Relaxed point defects in Ga2Al4O9 (P-3c1)

Each is one defect in a periodic cell, named by the atoms that it adds and removes. Nearby atoms may have rearranged, and its site needn't be the most stable one. Unless it was free, the lattice is the bulk crystal's, which may come from another functional.

One interstitial H atom (Al72Ga36HO162, atomic moments summing to 0.7 μB), relaxed in r2SCAN:
271
Lattice="-14.5036 0 0 -7.2518 -12.5605 0 -7.2518 4.1868 13.1524" pbc="T T T"
H -9.669 0 0
Al -16.922 -9.755 0.234
Al -12.08 -9.767 0.236
Al -7.258 -9.765 0.236
Al -14.503 -5.582 0.236
Al -9.67 -5.59 0.236
Al -4.835 -5.583 0.236
Al -12.099 -1.404 0.234
Al -7.239 -1.402 0.235
Al -2.418 -1.395 0.236
O -20.8 -11.111 1.079
O -15.937 -11.076 1.104
O -11.12 -11.119 1.078
O -18.573 -9.933 1.077
O -13.726 -9.926 1.079
O -8.906 -9.931 1.078
O -16.234 -8.251 1.078
O -11.399 -8.257 1.078
O -6.567 -8.258 1.079
O -18.372 -6.93 1.079
O -13.537 -6.931 1.078
O -8.703 -6.934 1.078
O -16.154 -5.742 1.077
O -11.321 -5.745 1.079
O -6.485 -5.745 1.078
O -13.819 -4.072 1.079
O -8.985 -4.084 1.08
O -4.148 -4.073 1.078
O -15.957 -2.746 1.077
O -11.119 -2.744 1.077
O -6.28 -2.75 1.078
O -13.745 -1.561 1.078
O -8.875 -1.595 1.105
O -4.067 -1.558 1.079
O -11.447 0.11 1.105
O -6.568 0.116 1.078
O -1.733 0.115 1.078
Ga -19.338 -8.373 1.906
Ga -14.502 -8.372 1.907
Ga -9.67 -8.374 1.908
Ga -16.921 -4.187 1.907
Ga -12.087 -4.187 1.906
Ga -7.252 -4.189 1.907
Ga -14.506 0 1.907
Ga -9.67 0 1.915
Ga -4.835 0 1.906
Al -19.346 -11.165 2.447
Al -14.5 -11.159 2.447
Al -9.67 -11.165 2.442
Al -16.92 -6.977 2.442
Al -12.086 -6.978 2.442
Al -7.252 -6.979 2.442
Al -14.505 -2.791 2.441
Al -9.666 -2.798 2.447
Al -4.834 -2.793 2.442
O -22.523 -11.234 3.289
O -17.688 -11.236 3.288
O -12.85 -11.234 3.29
O -20.105 -9.699 3.29
O -15.264 -9.695 3.295
O -10.435 -9.7 3.289
O -17.807 -8.375 3.287
O -12.971 -8.373 3.289
O -8.138 -8.374 3.289
O -20.103 -7.049 3.289
O -15.269 -7.047 3.288
O -10.434 -7.048 3.289
O -17.686 -5.513 3.289
O -12.851 -5.512 3.288
O -8.017 -5.515 3.289
O -15.39 -4.187 3.288
O -10.556 -4.189 3.29
O -5.72 -4.188 3.288
O -17.687 -2.862 3.289
O -12.852 -2.861 3.287
O -8.015 -2.868 3.296
O -15.271 -1.327 3.288
O -10.433 -1.327 3.289
O -5.601 -1.327 3.287
O -12.98 0.001 3.296
O -8.139 0.001 3.289
O -3.305 0 3.289
Al -21.757 -9.77 4.136
Al -16.92 -9.769 4.135
Al -12.086 -9.768 4.136
Al -19.338 -5.583 4.135
Al -14.503 -5.582 4.134
Al -9.668 -5.584 4.136
Al -16.921 -1.396 4.134
Al -12.088 -1.396 4.135
Al -7.251 -1.398 4.135
Ga -19.338 -8.374 4.67
Ga -14.503 -8.373 4.672
Ga -9.669 -8.374 4.671
Ga -16.921 -4.187 4.671
Ga -12.086 -4.188 4.67
Ga -7.251 -4.188 4.672
Ga -14.505 -0.001 4.672
Ga -9.669 -0.001 4.674
Ga -4.834 -0.001 4.67
O -23.207 -9.816 5.499
O -18.372 -9.817 5.497
O -13.537 -9.816 5.499
O -21.07 -8.489 5.499
O -16.236 -8.488 5.499
O -11.401 -8.489 5.499
O -18.571 -6.816 5.498
O -13.737 -6.815 5.498
O -8.903 -6.817 5.5
O -20.789 -5.63 5.499
O -15.955 -5.629 5.498
O -11.12 -5.629 5.499
O -18.653 -4.302 5.499
O -13.819 -4.302 5.498
O -8.984 -4.303 5.499
O -16.155 -2.629 5.498
O -11.32 -2.629 5.497
O -6.485 -2.63 5.499
O -18.372 -1.443 5.498
O -13.538 -1.443 5.499
O -8.703 -1.443 5.498
O -16.236 -0.116 5.498
O -11.402 -0.115 5.498
O -6.567 -0.116 5.498
O -13.738 1.558 5.499
O -8.902 1.558 5.498
O -4.068 1.558 5.499
Al -21.755 -6.978 6.34
Al -16.921 -6.978 6.34
Al -12.086 -6.978 6.34
Al -19.338 -2.792 6.34
Al -14.504 -2.791 6.34
Al -9.669 -2.792 6.34
Al -16.921 1.395 6.34
Al -12.087 1.396 6.339
Al -7.251 1.395 6.34
Al -21.755 -9.769 6.813
Al -16.921 -9.769 6.812
Al -12.087 -9.77 6.813
Al -19.338 -5.582 6.812
Al -14.504 -5.582 6.813
Al -9.669 -5.582 6.813
Al -16.921 -1.396 6.812
Al -12.087 -1.396 6.812
Al -7.252 -1.396 6.812
O -24.939 -9.932 7.654
O -20.104 -9.932 7.653
O -15.27 -9.931 7.654
O -22.44 -8.258 7.654
O -17.605 -8.258 7.654
O -12.771 -8.258 7.655
O -20.303 -6.931 7.653
O -15.469 -6.931 7.654
O -10.635 -6.931 7.654
O -22.522 -5.745 7.655
O -17.687 -5.745 7.654
O -12.853 -5.744 7.653
O -20.023 -4.072 7.654
O -15.188 -4.071 7.654
O -10.354 -4.071 7.653
O -17.887 -2.745 7.654
O -13.053 -2.744 7.654
O -8.218 -2.745 7.654
O -20.104 -1.558 7.654
O -15.27 -1.558 7.654
O -10.436 -1.557 7.653
O -17.605 0.114 7.653
O -12.771 0.115 7.654
O -7.937 0.115 7.653
O -15.47 1.443 7.655
O -10.635 1.442 7.653
O -5.801 1.442 7.653
Ga -24.173 -8.373 8.478
Ga -19.337 -8.373 8.481
Ga -14.504 -8.373 8.482
Ga -21.755 -4.187 8.482
Ga -16.921 -4.187 8.482
Ga -12.087 -4.186 8.481
Ga -19.339 -0.001 8.481
Ga -14.504 0 8.482
Ga -9.669 0 8.481
Al -21.754 -6.978 9.017
Al -16.92 -6.978 9.018
Al -12.087 -6.977 9.018
Al -19.338 -2.792 9.018
Al -14.504 -2.791 9.018
Al -9.67 -2.79 9.016
Al -16.922 1.395 9.018
Al -12.085 1.396 9.016
Al -7.253 1.394 9.016
O -25.703 -8.375 9.864
O -20.862 -8.375 9.857
O -16.033 -8.373 9.864
O -23.408 -7.048 9.864
O -18.571 -7.047 9.864
O -13.737 -7.047 9.866
O -20.99 -5.513 9.865
O -16.155 -5.512 9.863
O -11.323 -5.506 9.857
O -23.286 -4.185 9.863
O -18.451 -4.187 9.864
O -13.618 -4.186 9.864
O -20.99 -2.862 9.864
O -16.156 -2.861 9.864
O -11.321 -2.859 9.863
O -18.573 -1.327 9.864
O -13.738 -1.325 9.864
O -8.904 -1.326 9.863
O -20.87 -0.001 9.863
O -16.035 0.001 9.866
O -11.2 0 9.863
O -18.577 1.321 9.857
O -13.737 1.325 9.863
O -8.903 1.326 9.863
O -16.154 2.862 9.864
O -11.319 2.86 9.863
O -6.488 2.861 9.863
Al -24.176 -5.576 10.705
Al -19.336 -5.582 10.71
Al -14.504 -5.581 10.711
Al -21.755 -1.396 10.71
Al -16.921 -1.397 10.711
Al -12.086 -1.395 10.71
Al -19.342 2.785 10.705
Al -14.496 2.791 10.706
Al -9.668 2.791 10.71
Ga -24.172 -8.374 11.237
Ga -19.336 -8.374 11.245
Ga -14.503 -8.373 11.246
Ga -21.755 -4.187 11.246
Ga -16.92 -4.187 11.246
Ga -12.087 -4.185 11.245
Ga -19.339 -0.002 11.245
Ga -14.503 0 11.246
Ga -9.669 0 11.244
O -22.395 -8.484 12.048
O -24.966 -6.779 12.048
O -17.905 2.702 12.048
O -27.274 -8.49 12.075
O -17.605 -8.489 12.074
O -20.097 -6.813 12.074
O -15.271 -6.816 12.074
O -22.723 -5.63 12.075
O -17.884 -5.628 12.075
O -13.058 -5.624 12.075
O -24.857 -4.29 12.073
O -20.022 -4.302 12.073
O -15.191 -4.301 12.075
O -22.52 -2.629 12.074
O -17.687 -2.632 12.075
O -12.853 -2.628 12.075
O -20.304 -1.443 12.074
O -15.469 -1.444 12.074
O -10.635 -1.44 12.074
O -22.443 -0.117 12.074
O -17.607 -0.123 12.075
O -12.771 -0.116 12.074
O -20.116 1.552 12.073
O -15.269 1.559 12.075
O -10.432 1.557 12.074
O -13.042 2.737 12.073
O -8.219 2.745 12.074
Al -26.603 -6.972 12.918
Al -21.743 -6.97 12.918
Al -16.92 -6.979 12.916
Al -24.172 -2.784 12.916
Al -19.339 -2.791 12.916
Al -14.503 -2.791 12.916
Al -21.762 1.393 12.916
Al -16.919 1.381 12.918
Al -12.08 1.391 12.916

One interstitial B atom (Al32BGa16O72, charge +3), loosely relaxed in r2SCAN:
121
Lattice="9.669 0 0 4.8345 8.3736 0 0 0 13.1524" pbc="T T T"
Al 4.83 2.858 0.247
Al 7.192 6.941 0.248
Al 12.145 6.946 0.248
Al 9.667 2.791 0.257
Ga 4.828 0.001 0.567
O 3.053 0.089 1.063
O 7.907 0.121 1.088
O 0.955 1.433 1.073
O 5.8 1.492 1.059
O 3.192 2.6 1.088
O 8.012 2.642 1.072
O 5.542 4.325 1.075
O 10.366 4.3 1.073
O 3.39 5.597 1.076
O 8.236 5.652 1.088
O 5.567 6.824 1.076
O 10.477 6.792 1.059
Ga 9.642 0.012 1.916
Ga 2.419 4.158 1.916
Ga 7.273 4.203 1.915
Al 2.437 1.36 2.427
Al 7.209 1.394 2.426
Al 9.688 5.619 2.427
Al 4.833 5.583 2.459
O 1.533 0 3.288
B 4.833 0 3.293
O 6.223 0.001 3.289
O 4.138 1.204 3.289
O 8.864 1.32 3.287
O 1.674 2.831 3.288
O 6.482 2.857 3.287
O 3.96 4.151 3.288
O 8.795 4.223 3.287
O 6.509 5.543 3.288
O 11.317 5.518 3.288
O 13.698 7.054 3.288
O 8.974 7.17 3.289
Al 4.853 2.754 4.15
Al 9.667 2.792 4.117
Al 7.273 7.014 4.15
Al 12.043 6.98 4.151
Ga 2.439 4.171 4.66
Ga 7.253 4.216 4.66
Ga 14.477 8.362 4.66
O 10.402 1.55 5.499
O 5.644 1.584 5.515
O 3.402 2.723 5.488
O 8.225 2.778 5.499
O 10.377 4.049 5.5
O 5.531 4.075 5.503
O 12.847 5.732 5.503
O 8.027 5.773 5.488
O 5.79 6.942 5.503
O 10.635 6.883 5.517
O 7.888 8.285 5.513
O 12.741 8.254 5.488
Ga 4.829 0.002 6.021
Al 2.358 1.433 6.326
Al 7.311 1.429 6.326
Al 9.666 5.516 6.327
Al 4.833 5.583 6.319
Al 4.87 2.846 6.816
Al 9.668 2.793 6.808
Al 12.113 6.921 6.817
Al 7.185 6.983 6.815
O 3.952 1.368 7.548
O 8.923 6.928 7.548
O 6.463 0.082 7.554
O 1.721 0.131 7.678
O 8.682 1.436 7.661
O 1.667 2.617 7.662
O 6.503 2.633 7.677
O 4.154 4.302 7.658
O 8.986 4.325 7.662
O 6.283 5.635 7.658
O 11.111 5.614 7.679
O 4.063 6.812 7.658
Ga 2.434 4.176 8.482
Ga 7.253 4.208 8.482
Ga 14.483 8.366 8.482
Ga 4.833 0 8.609
Al 2.359 1.39 9.031
Al 7.272 1.447 9.029
Al 9.703 5.536 9.032
Al 4.833 5.584 9.006
O 3.293 0.001 9.865
O 8.075 0 9.863
O 5.603 1.334 9.864
O 10.4 1.318 9.869
O 3.214 2.806 9.864
O 8.025 2.894 9.869
O 5.743 4.214 9.858
O 10.577 4.161 9.87
O 3.191 5.48 9.859
O 8.049 5.568 9.864
O 10.437 7.04 9.865
O 5.566 7.056 9.859
Al 4.869 2.839 10.694
Al 9.667 2.79 10.723
Al 12.107 6.928 10.699
Al 7.194 6.985 10.697
Ga 4.834 0 11.126
Ga 9.648 0.008 11.245
Ga 2.417 4.166 11.245
Ga 7.268 4.198 11.245
O 6.276 2.76 12.049
O 8.898 1.561 12.07
O 11.117 2.739 12.07
O 4.151 4.049 12.065
O 8.988 4.072 12.07
O 11.337 5.742 12.05
O 6.501 5.757 12.066
O 13.517 6.938 12.066
O 6.554 8.243 12.05
O 4.089 1.446 12.182
O 8.783 7.003 12.177
O 11.302 8.291 12.171
Al 2.349 1.391 12.913
Al 7.279 1.452 12.91
Al 9.704 5.529 12.911
Al 4.833 5.582 12.92

One interstitial B atom (Al32BGa16O72, charge +1), loosely relaxed in r2SCAN:
121
Lattice="9.669 0 0 4.8345 8.3736 0 0 0 13.1524" pbc="T T T"
Al 9.668 2.791 0.245
Al 4.836 2.858 0.219
Al 7.192 6.948 0.219
Al 12.141 6.943 0.218
Ga 4.834 -0.001 1.017
O 2.926 0.118 0.975
O 5.889 1.594 0.975
O 10.521 6.659 0.972
O 7.892 0.109 1.108
O 0.926 1.453 1.08
O 3.209 2.597 1.106
O 8.045 2.656 1.08
O 5.544 4.331 1.076
O 10.363 4.263 1.08
O 3.393 5.593 1.077
O 8.231 5.67 1.107
O 5.562 6.824 1.076
Ga 9.645 0.015 1.912
Ga 2.414 4.159 1.913
Ga 7.274 4.199 1.913
Al 2.438 1.357 2.426
Al 7.205 1.398 2.425
Al 4.833 5.583 2.449
Al 9.691 5.617 2.424
B 9.666 8.369 2.898
O 8.868 1.321 3.297
O 1.671 2.834 3.298
O 6.474 2.858 3.298
O 3.957 4.165 3.297
O 8.793 4.218 3.298
O 6.501 5.534 3.296
O 11.321 5.525 3.296
O 13.711 7.051 3.297
O 6.372 8.366 3.298
O 6.249 0.037 3.442
O 4.089 1.213 3.44
O 8.993 7.127 3.441
Al 9.668 2.791 4.128
Al 4.845 2.789 4.174
Al 7.246 6.99 4.175
Al 12.077 6.968 4.175
Ga 9.654 0 4.675
Ga 2.422 4.176 4.673
Ga 7.255 4.198 4.674
Ga 4.833 0.001 5.134
O 10.424 1.554 5.507
O 3.389 2.741 5.517
O 8.218 2.756 5.506
O 5.527 4.077 5.512
O 10.361 4.065 5.506
O 12.85 5.735 5.511
O 8.017 5.754 5.516
O 5.792 6.938 5.511
O 12.76 8.255 5.517
O 5.624 1.592 5.576
O 10.651 6.893 5.577
O 7.893 8.264 5.576
Al 4.833 5.584 6.338
Al 2.386 1.424 6.371
Al 7.29 1.41 6.372
Al 9.659 5.543 6.371
Al 9.668 2.792 6.814
Al 4.843 2.814 6.851
Al 7.227 6.975 6.852
Al 12.099 6.958 6.852
O 1.721 0.122 7.684
O 6.561 0.113 7.657
O 3.872 1.441 7.657
O 8.704 1.444 7.664
O 1.648 2.63 7.664
O 6.494 2.636 7.684
O 4.147 4.307 7.661
O 8.983 4.301 7.664
O 6.282 5.627 7.662
O 11.119 5.617 7.685
O 4.071 6.817 7.661
O 8.902 6.822 7.658
Ga 4.833 0.001 8.485
Ga 9.662 0 8.488
Ga 2.42 4.182 8.488
Ga 7.253 4.193 8.488
Al 2.406 1.392 9.031
Al 7.253 1.408 9.031
Al 4.833 5.583 9.012
Al 9.676 5.576 9.031
O 5.595 1.326 9.861
O 10.421 1.328 9.861
O 3.196 2.843 9.877
O 8.025 2.872 9.862
O 5.726 4.203 9.852
O 10.558 4.176 9.861
O 3.191 5.5 9.852
O 8.024 5.534 9.877
O 5.583 7.046 9.853
O 10.435 7.052 9.861
O 8.139 8.371 9.862
O 12.948 8.371 9.877
Al 4.862 2.808 10.698
Al 9.669 2.791 10.707
Al 12.085 6.946 10.698
Al 7.223 6.994 10.699
Ga 4.833 0 11.172
Ga 9.643 0.001 11.228
Ga 2.427 4.165 11.228
Ga 7.262 4.208 11.228
O 6.291 2.777 12.01
O 11.344 5.721 12.009
O 6.533 8.249 12.01
O 4.078 1.515 12.12
O 8.901 1.559 12.068
O 11.118 2.743 12.067
O 4.151 4.067 12.074
O 8.982 4.071 12.068
O 6.486 5.75 12.075
O 13.531 6.931 12.073
O 8.734 6.962 12.119
O 11.357 8.271 12.12
Al 2.357 1.384 12.888
Al 7.269 1.453 12.887
Al 9.708 5.537 12.886
Al 4.833 5.583 12.92

One interstitial B atom (Al32BGa16O72, charge -1), loosely relaxed in r2SCAN:
121
Lattice="9.669 0 0 4.8345 8.3736 0 0 0 13.1524" pbc="T T T"
Al 4.823 2.826 0.206
Al 9.673 2.802 0.23
Al 7.245 6.98 0.223
Al 12.132 6.965 0.205
O 7.991 0.123 0.979
O 3.022 0.15 0.953
O 0.929 1.442 1.048
O 5.885 1.543 0.965
O 3.159 2.661 1.023
O 8.21 5.609 1.02
O 10.48 6.741 0.979
O 8.047 2.657 1.071
O 5.522 4.306 1.063
O 10.349 4.297 1.054
O 3.391 5.621 1.07
O 5.602 6.805 1.055
Ga 4.976 0.037 1.516
Ga 7.249 4.191 1.909
Ga 12.054 4.2 1.907
Ga 14.482 8.339 1.915
Al 2.294 1.414 2.371
Al 4.832 5.54 2.443
Al 9.607 5.649 2.434
Al 7.314 1.414 2.456
O 8.563 6.966 3.204
O 1.467 0.001 3.287
B 4.375 0.004 3.288
O 6.846 0.001 3.293
O 8.979 1.384 3.274
O 6.442 2.832 3.288
O 11.266 2.918 3.261
O 3.918 4.162 3.286
O 8.753 4.212 3.288
O 6.433 5.457 3.314
O 11.277 5.543 3.288
O 4.145 6.99 3.302
O 3.727 1.41 3.371
Al 4.773 2.726 4.142
Al 9.665 2.835 4.134
Al 12.151 6.958 4.121
Al 7.13 6.962 4.205
Ga 9.648 0.035 4.661
Ga 2.414 4.182 4.667
Ga 7.219 4.175 4.669
Ga 9.817 8.337 5.056
O 10.437 1.569 5.52
O 8.225 2.753 5.506
O 5.515 4.077 5.522
O 10.356 4.068 5.513
O 12.882 5.717 5.505
O 5.764 6.932 5.528
O 5.646 1.633 5.597
O 3.375 2.764 5.556
O 7.995 5.713 5.552
O 10.72 6.831 5.612
O 7.856 8.222 5.62
O 12.829 8.251 5.601
Al 4.839 5.572 6.346
Al 2.411 1.392 6.352
Al 7.298 1.409 6.371
Al 9.658 5.548 6.37
Al 4.85 2.81 6.84
Al 9.687 2.785 6.815
Al 12.117 6.949 6.845
Al 7.241 6.98 6.854
O 1.717 0.115 7.714
O 6.568 0.112 7.668
O 3.88 1.439 7.672
O 8.713 1.456 7.678
O 1.655 2.623 7.673
O 6.506 2.644 7.699
O 4.161 4.3 7.681
O 9.001 4.292 7.669
O 6.289 5.627 7.675
O 11.14 5.605 7.71
O 4.075 6.798 7.686
O 8.916 6.808 7.676
Ga 2.432 4.169 8.494
Ga 7.27 4.197 8.489
Ga 9.676 8.372 8.498
Ga 14.496 8.371 8.49
Al 2.412 1.387 9.022
Al 7.257 1.411 9.028
Al 4.84 5.581 9.021
Al 9.694 5.576 9.029
O 3.314 0 9.864
O 8.134 0 9.864
O 5.609 1.326 9.862
O 10.431 1.331 9.865
O 3.196 2.852 9.866
O 8.031 2.87 9.863
O 5.731 4.197 9.858
O 10.565 4.177 9.87
O 3.196 5.504 9.866
O 8.03 5.522 9.862
O 5.596 7.043 9.863
O 10.443 7.049 9.866
Al 4.86 2.798 10.699
Al 9.675 2.793 10.707
Al 7.247 6.987 10.706
Al 12.092 6.964 10.7
Ga 4.841 0.002 11.229
Ga 9.661 0.004 11.238
Ga 2.435 4.177 11.239
Ga 7.266 4.205 11.235
O 8.91 1.576 12.043
O 6.306 2.77 12.019
O 8.996 4.074 12.048
O 11.34 5.731 12.03
O 6.551 8.259 12.014
O 4.081 1.566 12.052
O 11.124 2.746 12.053
O 4.166 4.082 12.059
O 6.489 5.751 12.055
O 8.714 6.935 12.055
O 13.547 6.919 12.051
O 11.401 8.262 12.061
Al 2.406 1.394 12.874
Al 7.282 1.426 12.884
Al 4.852 5.589 12.913
Al 9.684 5.564 12.889

One interstitial B atom (Al32BGa16O72, atomic moments summing to 0.8 μB), loosely relaxed in r2SCAN:
121
Lattice="9.669 0 0 4.8345 8.3736 0 0 0 13.1524" pbc="T T T"
Al 9.668 2.792 0.235
Al 4.832 2.86 0.215
Al 7.191 6.943 0.215
Al 12.145 6.944 0.215
Ga 4.833 0.001 0.92
O 2.853 0.116 1.003
O 5.925 1.657 1.003
O 10.557 6.601 1.002
O 7.899 0.11 1.114
O 0.908 1.466 1.082
O 3.205 2.601 1.114
O 8.066 2.666 1.082
O 10.36 4.242 1.082
O 5.543 4.334 1.087
O 3.398 5.593 1.087
O 8.229 5.665 1.114
O 5.559 6.82 1.086
Ga 9.649 0.019 1.908
Ga 2.409 4.162 1.908
Ga 7.277 4.194 1.908
Al 2.436 1.349 2.413
Al 7.2 1.402 2.413
Al 4.833 5.583 2.447
Al 9.697 5.623 2.413
B 4.834 0.001 2.826
O 8.862 1.322 3.303
O 1.673 2.829 3.303
O 6.484 2.865 3.31
O 3.961 4.163 3.302
O 8.798 4.223 3.302
O 6.498 5.536 3.303
O 11.322 5.513 3.31
O 13.71 7.049 3.303
O 6.362 8.371 3.31
O 6.246 0.032 3.414
O 4.099 1.207 3.415
O 8.99 7.135 3.414
Al 9.668 2.791 4.125
Al 4.849 2.786 4.168
Al 7.248 6.994 4.168
Al 12.072 6.968 4.169
Ga 9.653 0.001 4.673
Ga 2.423 4.174 4.672
Ga 7.259 4.2 4.672
Ga 4.833 0.001 5.086
O 10.424 1.553 5.51
O 3.391 2.734 5.515
O 8.217 2.756 5.51
O 5.528 4.074 5.512
O 10.362 4.065 5.51
O 12.848 5.735 5.513
O 8.022 5.76 5.516
O 5.792 6.938 5.513
O 12.755 8.256 5.516
O 5.623 1.589 5.571
O 10.648 6.896 5.571
O 7.898 8.263 5.57
Al 4.833 5.582 6.341
Al 2.39 1.418 6.379
Al 7.284 1.407 6.379
Al 9.661 5.548 6.379
Al 9.667 2.792 6.814
Al 4.839 2.807 6.854
Al 7.233 6.976 6.854
Al 12.095 6.965 6.854
O 1.724 0.121 7.685
O 6.556 0.112 7.667
O 3.875 1.436 7.667
O 8.704 1.444 7.659
O 1.647 2.631 7.658
O 6.492 2.634 7.685
O 4.144 4.307 7.656
O 8.982 4.299 7.659
O 6.282 5.623 7.655
O 11.119 5.621 7.685
O 4.073 6.817 7.655
O 8.903 6.827 7.667
Ga 9.664 0.001 8.492
Ga 2.417 4.183 8.493
Ga 7.253 4.19 8.493
Ga 4.834 0.001 8.563
Al 2.414 1.39 9.044
Al 7.246 1.401 9.044
Al 4.833 5.583 9.017
Al 9.674 5.584 9.043
O 3.186 2.871 9.85
O 5.715 4.193 9.848
O 3.188 5.514 9.848
O 8.005 5.512 9.849
O 5.595 7.042 9.849
O 12.978 8.365 9.849
O 3.307 0.006 9.886
O 5.601 1.319 9.886
O 10.427 1.332 9.861
O 8.024 2.864 9.862
O 10.552 4.179 9.862
O 10.426 7.049 9.887
Al 4.842 2.798 10.702
Al 9.668 2.792 10.711
Al 7.24 6.983 10.702
Al 12.086 6.968 10.702
Ga 2.434 4.173 11.234
Ga 7.253 4.21 11.234
Ga 14.481 8.366 11.234
Ga 4.833 0 11.376
O 3.998 1.657 12.044
O 6.29 2.776 12.01
O 11.344 5.724 12.011
O 8.65 6.823 12.044
O 6.535 8.248 12.01
O 11.52 8.268 12.045
O 8.913 1.56 12.065
O 11.111 2.754 12.066
O 4.15 4.102 12.078
O 8.978 4.06 12.065
O 6.456 5.732 12.078
O 13.561 6.914 12.078
Al 2.35 1.39 12.89
Al 7.278 1.456 12.89
Al 9.706 5.529 12.89
Al 4.833 5.582 12.93

One interstitial B atom (Al32BGa16O72, charge +2, atomic moments summing to 0.8 μB), loosely relaxed in r2SCAN:
121
Lattice="9.669 0 0 4.8345 8.3736 0 0 0 13.1524" pbc="T T T"
Al 9.668 2.791 0.247
Al 4.833 2.862 0.235
Al 7.19 6.943 0.235
Al 12.145 6.943 0.234
Ga 4.833 0.002 0.776
O 2.986 0.104 1.032
O 5.847 1.549 1.032
O 10.501 6.723 1.031
O 7.901 0.115 1.101
O 0.941 1.444 1.082
O 3.2 2.6 1.101
O 8.03 2.649 1.082
O 5.544 4.328 1.081
O 10.363 4.281 1.082
O 3.391 5.595 1.08
O 8.233 5.659 1.101
O 5.565 6.825 1.08
Ga 9.644 0.013 1.919
Ga 2.417 4.161 1.918
Ga 7.273 4.201 1.919
Al 2.419 1.369 2.428
Al 7.225 1.407 2.428
Al 4.833 5.583 2.45
Al 9.69 5.599 2.428
B 4.833 0 2.928
O 6.239 0.018 3.35
O 8.87 1.322 3.3
O 1.671 2.836 3.301
O 6.482 2.86 3.296
O 3.957 4.162 3.292
O 8.793 4.218 3.3
O 6.502 5.534 3.291
O 11.32 5.517 3.296
O 8.979 7.148 3.349
O 13.71 7.052 3.292
O 6.368 8.372 3.296
O 4.116 1.209 3.35
Al 9.668 2.792 4.137
Al 4.854 2.798 4.163
Al 7.235 6.993 4.163
Al 12.08 6.957 4.163
Ga 9.653 0 4.678
Ga 2.424 4.174 4.679
Ga 7.258 4.2 4.679
Ga 4.833 0 5.202
O 5.63 1.589 5.547
O 10.421 1.553 5.509
O 3.398 2.725 5.496
O 8.219 2.759 5.51
O 5.527 4.075 5.511
O 10.364 4.063 5.509
O 12.849 5.736 5.511
O 8.026 5.768 5.496
O 5.793 6.938 5.511
O 10.646 6.888 5.547
O 7.892 8.27 5.547
O 12.745 8.255 5.496
Al 4.833 5.583 6.34
Al 2.382 1.426 6.369
Al 7.293 1.411 6.369
Al 9.659 5.538 6.369
Al 4.844 2.818 6.848
Al 9.668 2.792 6.82
Al 7.223 6.974 6.848
Al 12.102 6.957 6.848
O 6.554 0.111 7.645
O 3.877 1.436 7.645
O 8.903 6.829 7.645
O 1.726 0.122 7.679
O 8.701 1.441 7.667
O 1.652 2.63 7.667
O 6.493 2.631 7.679
O 4.143 4.304 7.663
O 8.981 4.304 7.667
O 6.285 5.625 7.663
O 11.116 5.622 7.679
O 4.071 6.82 7.662
Ga 4.833 0 8.476
Ga 9.664 0.001 8.49
Ga 2.417 4.184 8.49
Ga 7.253 4.19 8.491
Al 2.402 1.395 9.032
Al 7.256 1.408 9.032
Al 4.833 5.583 9.011
Al 9.675 5.572 9.032
O 5.594 1.334 9.863
O 10.42 1.324 9.869
O 3.2 2.833 9.891
O 8.02 2.874 9.869
O 5.734 4.209 9.86
O 10.562 4.177 9.869
O 3.192 5.49 9.859
O 8.031 5.543 9.891
O 5.573 7.05 9.859
O 10.442 7.048 9.863
O 8.132 8.367 9.864
O 12.937 8.372 9.891
Al 4.867 2.822 10.696
Al 9.668 2.792 10.71
Al 12.094 6.934 10.697
Al 7.207 6.993 10.697
Ga 4.833 0 11.114
Ga 9.648 0.006 11.238
Ga 2.421 4.167 11.238
Ga 7.265 4.202 11.238
O 6.283 2.767 12.039
O 11.338 5.734 12.039
O 6.546 8.247 12.04
O 8.9 1.559 12.075
O 11.118 2.743 12.075
O 4.15 4.058 12.077
O 8.984 4.071 12.075
O 6.494 5.754 12.077
O 13.523 6.936 12.077
O 4.091 1.468 12.17
O 8.766 6.996 12.167
O 11.311 8.283 12.168
Al 2.353 1.389 12.905
Al 7.275 1.454 12.904
Al 9.705 5.532 12.903
Al 4.833 5.583 12.919
